Relaxed structures from a DFT study of a vacancy of Y next to interstitial H in Y2O3 (Ia-3)

They can include metastable forms and reference structures, such as a clean host or a free molecule. Learned potentials proposed many of the starting structures, and made any amorphous part.

A periodic cell (HO96Y63, charge -2), relaxed in HSE06:
160
Lattice="0 -10.5872 -10.5872 10.5872 0 10.5872 -10.5872 -10.5872 0" pbc="T T T"
O -1.594 -11.862 -9.427
O -4.139 -14.274 -9.321
O -6.558 -17.042 -8.988
Y -7.941 -18.513 -7.926
Y -4.946 -15.876 -7.936
Y -2.649 -13.226 -7.943
Y -0.333 -10.592 -7.94
O -6.554 -14.726 -6.948
O -4.009 -11.732 -6.911
O 1.277 -9.426 -6.91
O -6.444 -19.58 -6.573
O -1.147 -12.199 -6.569
O -4.129 -17.475 -6.53
O -9.028 -17.138 -6.503
O -3.671 -14.612 -6.464
O -1.593 -9.319 -6.458
Y -5.318 -13.23 -5.636
Y 0.01 -7.932 -5.645
Y -2.617 -16.203 -5.33
Y -2.638 -10.94 -5.292
Y 2.643 -10.238 -5.288
Y -7.9 -15.521 -5.24
Y -5.368 -18.502 -4.941
Y 0.009 -13.231 -4.943
O -7.054 -17.31 -4.344
O -1.585 -14.623 -4.151
O -6.643 -14.041 -4.192
O -3.683 -19.867 -4.12
O 1.62 -11.867 -4.133
O -3.686 -9.314 -4.146
O -1.18 -17.495 -4.03
O -4.115 -12.186 -4.04
O 1.123 -9.018 -4.043
O -1.172 -6.898 -4.03
O -9.368 -14.736 -3.685
O 1.279 -14.727 -3.683
O -1.255 -11.748 -3.704
O 4.025 -9.461 -3.693
O -4.012 -16.984 -3.636
H -4.422 -16.323 -3.058
Y -4.944 -10.61 -2.651
Y 2.663 -7.878 -2.667
Y -2.616 -18.563 -2.61
Y -0.342 -15.885 -2.647
Y -7.912 -13.309 -2.629
Y -2.67 -13.263 -2.636
Y 2.646 -13.229 -2.642
Y 0.344 -10.582 -2.649
Y 5.636 -10.567 -2.639
Y -2.653 -7.945 -2.649
Y -0.368 -5.292 -2.648
O -1.26 -20.022 -1.595
O 1.279 -17.043 -1.611
O -3.918 -14.678 -1.553
O -6.554 -11.732 -1.626
O 4.026 -11.743 -1.602
O -1.288 -9.43 -1.61
O 1.221 -6.446 -1.619
O -1.104 -14.287 -1.28
O -9.461 -12.167 -1.257
O 1.169 -12.2 -1.269
O -4.147 -8.975 -1.274
O 6.482 -8.991 -1.257
O -1.177 -3.686 -1.263
O -1.583 -17.166 -1.16
O 3.689 -14.612 -1.158
O -3.677 -11.835 -1.184
O 1.561 -9.336 -1.158
O -1.634 -6.568 -1.156
O 6.896 -11.858 -1.147
O 3.946 -7.154 -1.115
O -7.081 -14.459 -0.952
Y -5.306 -13.331 -0.41
Y 0.005 -7.939 -0.352
Y 0.02 -18.535 -0.342
Y 5.287 -13.229 -0.345
Y 2.692 -5.659 -0.063
Y 2.647 -16.228 0.002
Y -2.659 -15.534 -0.018
Y -7.919 -10.965 -0.016
Y 2.639 -10.916 -0.004
Y -2.659 -10.245 -0.011
Y 7.944 -10.247 0.016
Y -2.652 -4.947 0.003
Y 0 -13.235 0.346
Y -5.301 -7.947 0.349
Y 5.271 -7.938 0.346
Y 0.017 -2.66 0.348
O 1.607 -14.61 1.151
O -1.61 -11.851 1.156
O -6.905 -9.317 1.152
O 3.682 -9.34 1.196
O -3.692 -6.568 1.168
O 6.908 -6.568 1.169
O 1.559 -4.044 1.204
O 1.167 -17.483 1.256
O -4.144 -14.282 1.289
O -6.436 -12.19 1.269
O 4.133 -12.195 1.261
O -1.171 -8.981 1.275
O 9.441 -8.986 1.271
O 1.15 -6.918 1.276
O -1.271 -14.7 1.609
O 1.264 -11.738 1.602
O -4.03 -9.427 1.606
O 6.579 -9.448 1.614
O 4.032 -6.449 1.65
O -1.287 -4.147 1.612
O 1.28 -1.17 1.61
Y -2.657 -13.234 2.639
Y -5.651 -10.6 2.635
Y -0.353 -10.588 2.645
Y 4.943 -10.587 2.648
Y 2.647 -7.936 2.64
Y 7.939 -7.943 2.645
Y 0.359 -5.296 2.634
Y 5.647 -5.298 2.645
Y 2.663 -2.671 2.615
Y 0.348 -15.872 2.653
Y 2.646 -13.236 2.652
Y -2.656 -7.948 2.651
O -4.029 -11.739 3.696
O 1.261 -9.432 3.697
O -1.274 -6.456 3.687
O 9.301 -6.443 3.682
O 4.032 -4.136 3.701
O 1.148 -14.259 4.016
O -1.172 -12.181 4.028
O 4.133 -8.977 4.033
O 6.456 -6.905 4.031
O 1.169 -3.692 4.035
O 3.681 -11.832 4.101
O -1.611 -9.315 4.138
O 1.601 -6.564 4.146
O 6.898 -4.017 4.144
O 3.682 -1.276 4.132
Y 0.002 -7.945 4.947
Y 5.288 -2.64 4.946
Y -2.657 -10.923 5.3
Y 2.641 -10.255 5.298
Y 7.936 -5.64 5.292
Y 2.648 -4.943 5.291
Y 0.005 -13.234 5.644
Y 5.291 -7.946 5.64
O 1.56 -11.836 6.447
O 3.69 -6.561 6.454
O 8.953 -4.014 6.453
O 1.159 -8.965 6.567
O 4.141 -3.686 6.568
O 6.44 -1.587 6.569
O -1.291 -11.735 6.907
O 4.023 -9.426 6.893
O 6.557 -6.45 6.901
Y 0.359 -10.605 7.942
Y 2.653 -7.949 7.94
Y 4.945 -5.293 7.94
Y 7.934 -2.639 7.943
O 6.556 -4.133 8.981
O 4.138 -6.895 9.318
O 1.621 -9.317 9.427

A periodic cell (HO96Y63, charge -2), relaxed in DD-r2SCAN (26.7% exact exchange):
160
Lattice="0 -10.5661 -10.5661 10.5661 0 10.5661 -10.5661 -10.5661 0" pbc="T T T"
O -1.587 -11.84 -9.408
O -4.129 -14.246 -9.302
O -6.542 -17.008 -8.97
Y -7.921 -18.476 -7.909
Y -4.936 -15.845 -7.919
Y -2.64 -13.201 -7.927
Y -0.327 -10.572 -7.925
O -6.54 -14.697 -6.934
O -3.998 -11.709 -6.898
O 1.277 -9.406 -6.896
O -6.428 -19.542 -6.559
O -1.143 -12.175 -6.556
O -4.119 -17.441 -6.516
O -9.006 -17.101 -6.49
O -3.662 -14.583 -6.452
O -1.586 -9.301 -6.445
Y -5.304 -13.205 -5.623
Y 0.013 -7.915 -5.631
Y -2.614 -16.17 -5.315
Y -2.63 -10.916 -5.282
Y 2.641 -10.22 -5.278
Y -7.885 -15.492 -5.231
Y -5.353 -18.465 -4.93
Y 0.011 -13.205 -4.935
O -7.043 -17.279 -4.338
O -6.626 -14.015 -4.182
O -3.674 -19.826 -4.111
O -1.58 -14.594 -4.143
O 1.619 -11.844 -4.125
O -3.676 -9.295 -4.138
O -1.18 -17.461 -4.021
O -4.104 -12.161 -4.033
O 1.123 -9 -4.034
O -1.168 -6.885 -4.023
O -9.35 -14.705 -3.678
O 1.279 -14.699 -3.676
O -1.251 -11.726 -3.695
O 4.019 -9.444 -3.685
O -4.009 -16.95 -3.625
H -4.426 -16.296 -3.051
Y 2.658 -7.864 -2.662
Y -2.613 -18.523 -2.602
Y -0.337 -15.854 -2.642
Y -7.897 -13.28 -2.625
Y -2.663 -13.238 -2.633
Y 2.643 -13.203 -2.636
Y -4.934 -10.589 -2.647
Y 0.344 -10.562 -2.643
Y 5.624 -10.546 -2.632
Y -2.645 -7.93 -2.644
Y -0.365 -5.282 -2.642
O -1.256 -19.981 -1.592
O 1.279 -17.009 -1.608
O -3.912 -14.654 -1.554
O -6.541 -11.708 -1.625
O 4.021 -11.721 -1.598
O -1.283 -9.412 -1.607
O 1.218 -6.435 -1.615
O -1.102 -14.257 -1.278
O 1.169 -12.176 -1.266
O -9.441 -12.144 -1.255
O -4.137 -8.958 -1.272
O 6.471 -8.974 -1.252
O -1.173 -3.68 -1.26
O -1.578 -17.131 -1.156
O 3.683 -14.584 -1.156
O -3.669 -11.814 -1.182
O 1.562 -9.317 -1.157
O -1.63 -6.556 -1.153
O 6.885 -11.835 -1.144
O 3.942 -7.138 -1.115
O -7.074 -14.424 -0.945
Y -5.294 -13.305 -0.411
Y 0.022 -18.498 -0.339
Y 5.278 -13.204 -0.342
Y 0.006 -7.924 -0.349
Y 2.686 -5.647 -0.062
Y 2.644 -16.194 0.002
Y -2.653 -15.505 -0.018
Y -7.901 -10.943 -0.017
Y 2.637 -10.892 -0.004
Y -2.653 -10.227 -0.011
Y 7.931 -10.23 0.016
Y -2.646 -4.94 0.004
Y 0.002 -13.209 0.343
Y -5.288 -7.932 0.346
Y 5.264 -7.922 0.344
Y 0.02 -2.658 0.345
O 1.606 -14.581 1.149
O -1.605 -11.828 1.154
O -6.891 -9.298 1.15
O 3.677 -9.321 1.194
O -3.683 -6.555 1.167
O 6.898 -6.555 1.168
O 1.557 -4.041 1.202
O 1.167 -17.448 1.255
O -4.134 -14.253 1.285
O -6.419 -12.167 1.265
O 4.127 -12.171 1.259
O -1.168 -8.963 1.272
O 9.425 -8.969 1.269
O 1.148 -6.906 1.275
O -1.267 -14.671 1.605
O 1.264 -11.714 1.599
O -4.02 -9.409 1.603
O 6.568 -9.429 1.612
O 4.025 -6.436 1.647
O -1.283 -4.14 1.609
O 1.281 -1.17 1.607
Y 0.346 -15.839 2.647
Y -2.651 -13.207 2.633
Y 2.642 -13.209 2.647
Y -5.636 -10.579 2.629
Y -0.349 -10.567 2.64
Y 4.938 -10.566 2.643
Y -2.649 -7.932 2.647
Y 2.644 -7.921 2.636
Y 7.927 -7.927 2.64
Y 0.357 -5.288 2.631
Y 5.636 -5.287 2.639
Y 2.661 -2.668 2.608
O -4.019 -11.715 3.689
O 1.26 -9.413 3.69
O -1.271 -6.443 3.682
O 9.285 -6.43 3.675
O 4.027 -4.129 3.694
O 1.147 -14.229 4.008
O -1.169 -12.157 4.02
O 4.126 -8.959 4.025
O 6.445 -6.892 4.023
O 1.169 -3.685 4.026
O 3.676 -11.809 4.093
O -1.606 -9.297 4.13
O 1.599 -6.552 4.139
O 6.886 -4.009 4.136
O 3.675 -1.275 4.122
Y 0.002 -7.929 4.94
Y 5.28 -2.635 4.938
Y -2.651 -10.899 5.289
Y 2.639 -10.237 5.288
Y 7.922 -5.627 5.281
Y 2.645 -4.936 5.281
Y 0.005 -13.208 5.631
Y 5.282 -7.93 5.627
O 1.56 -11.813 6.435
O 3.684 -6.548 6.442
O 8.935 -4.006 6.441
O 1.158 -8.947 6.555
O 4.134 -3.679 6.555
O 6.429 -1.584 6.557
O -1.287 -11.711 6.894
O 4.018 -9.407 6.88
O 6.546 -6.438 6.888
Y 0.358 -10.583 7.927
Y 2.651 -7.933 7.925
Y 4.939 -5.283 7.924
Y 7.92 -2.634 7.928
O 6.545 -4.125 8.964
O 4.132 -6.882 9.299
O 1.62 -9.299 9.409

A periodic cell (HO96Y63, charge -2), relaxed in r2SCAN:
160
Lattice="0 -10.6089 -10.6089 10.6089 0 10.6089 -10.6089 -10.6089 0" pbc="T T T"
O -1.594 -11.89 -9.448
O -4.148 -14.304 -9.337
O -6.571 -17.075 -9.006
Y -4.956 -15.91 -7.951
Y -2.651 -13.255 -7.959
Y -0.328 -10.615 -7.957
Y -7.954 -18.55 -7.941
O -6.569 -14.758 -6.962
O -4.012 -11.755 -6.926
O 1.284 -9.446 -6.924
O -6.453 -19.62 -6.587
O -1.145 -12.225 -6.584
O -4.138 -17.512 -6.544
O -9.042 -17.173 -6.513
O -3.677 -14.641 -6.475
O -1.593 -9.336 -6.469
Y 0.013 -7.947 -5.653
Y -5.326 -13.258 -5.646
Y -2.625 -16.236 -5.337
Y -7.915 -15.554 -5.251
Y -2.641 -10.959 -5.303
Y 2.651 -10.262 -5.3
Y -5.375 -18.539 -4.951
Y 0.011 -13.259 -4.956
O -7.069 -17.346 -4.352
O -1.587 -14.652 -4.161
O -6.647 -14.077 -4.193
O -3.691 -9.331 -4.157
O -3.688 -19.905 -4.13
O 1.625 -11.894 -4.143
O -1.183 -17.532 -4.035
O -4.123 -12.211 -4.048
O 1.125 -9.036 -4.049
O -1.171 -6.913 -4.037
O -9.384 -14.767 -3.693
O 1.286 -14.76 -3.69
O -1.258 -11.772 -3.71
O 4.033 -9.483 -3.699
O -4.026 -17.015 -3.637
H -4.439 -16.352 -3.057
Y -0.338 -15.919 -2.653
Y -4.955 -10.632 -2.658
Y 0.344 -10.605 -2.654
Y -2.656 -7.963 -2.655
Y 2.669 -7.895 -2.673
Y -0.366 -5.304 -2.653
Y -2.623 -18.599 -2.613
Y -7.929 -13.335 -2.635
Y -2.676 -13.293 -2.644
Y 2.654 -13.257 -2.647
Y 5.646 -10.589 -2.644
O -1.263 -20.064 -1.599
O 1.286 -17.076 -1.614
O -3.931 -14.719 -1.564
O -6.569 -11.755 -1.631
O 4.035 -11.766 -1.605
O -1.29 -9.453 -1.613
O 1.226 -6.459 -1.622
O -1.106 -14.315 -1.285
O -9.48 -12.193 -1.262
O 1.171 -12.225 -1.274
O -4.156 -8.994 -1.279
O 6.495 -9.01 -1.259
O -1.176 -3.694 -1.267
O -1.585 -17.202 -1.159
O 3.698 -14.641 -1.158
O -3.684 -11.865 -1.185
O 1.569 -9.352 -1.159
O -1.637 -6.584 -1.156
O 6.913 -11.885 -1.147
O 3.964 -7.162 -1.125
O -7.097 -14.487 -0.954
Y -5.316 -13.359 -0.411
Y 0.022 -18.573 -0.34
Y 5.3 -13.257 -0.343
Y 0.006 -7.956 -0.35
Y 2.698 -5.67 -0.063
Y 2.655 -16.259 0.002
Y -2.664 -15.569 -0.019
Y -7.933 -10.986 -0.016
Y 2.647 -10.936 -0.004
Y -2.664 -10.27 -0.011
Y 7.963 -10.272 0.016
Y -2.656 -4.96 0.004
Y 0.001 -13.263 0.344
Y -5.31 -7.964 0.347
Y 5.285 -7.954 0.345
Y 0.019 -2.668 0.346
O 1.613 -14.638 1.152
O -1.612 -11.878 1.157
O 3.691 -9.356 1.195
O -6.919 -9.334 1.153
O -3.698 -6.584 1.169
O 6.925 -6.584 1.17
O 1.565 -4.055 1.204
O 1.169 -17.518 1.262
O -4.153 -14.31 1.291
O -6.443 -12.217 1.271
O 4.146 -12.221 1.267
O -1.17 -9 1.279
O 9.465 -9.005 1.276
O 1.152 -6.934 1.281
O -1.274 -14.733 1.612
O 1.27 -11.76 1.605
O 6.597 -9.469 1.619
O -4.034 -9.449 1.609
O -1.29 -4.159 1.615
O 1.288 -1.172 1.614
O 4.039 -6.46 1.653
Y -2.661 -13.261 2.643
Y -5.658 -10.622 2.64
Y 2.654 -7.953 2.647
Y 0.358 -5.308 2.641
Y 5.658 -5.309 2.65
Y 2.672 -2.678 2.619
Y 0.347 -15.904 2.658
Y 2.653 -13.263 2.657
Y -0.35 -10.61 2.651
Y 4.958 -10.609 2.654
Y -2.66 -7.964 2.657
Y 7.959 -7.959 2.651
O -4.034 -11.761 3.703
O 1.267 -9.453 3.705
O -1.278 -6.467 3.696
O 9.321 -6.454 3.69
O 4.041 -4.147 3.709
O 1.15 -14.287 4.023
O -1.172 -12.206 4.034
O 4.145 -8.996 4.039
O 6.469 -6.92 4.037
O 1.172 -3.7 4.041
O 3.69 -11.86 4.113
O -1.613 -9.332 4.148
O 3.69 -1.281 4.141
O 1.606 -6.58 4.157
O 6.914 -4.023 4.154
Y 0.002 -7.961 4.961
Y 5.301 -2.645 4.959
Y -2.661 -10.942 5.311
Y 2.649 -10.279 5.31
Y 7.954 -5.649 5.302
Y 2.656 -4.956 5.302
Y 5.303 -7.962 5.649
Y 0.005 -13.261 5.653
O 1.567 -11.864 6.46
O 3.699 -6.577 6.466
O 8.972 -4.02 6.464
O 1.161 -8.983 6.583
O 4.153 -3.694 6.583
O 6.453 -1.59 6.585
O -1.294 -11.757 6.922
O 4.032 -9.448 6.908
O 6.574 -6.462 6.916
Y 0.359 -10.626 7.959
Y 2.661 -7.966 7.957
Y 4.959 -5.304 7.956
Y 7.952 -2.645 7.96
O 6.573 -4.144 9
O 4.151 -6.91 9.335
O 1.626 -9.335 9.449
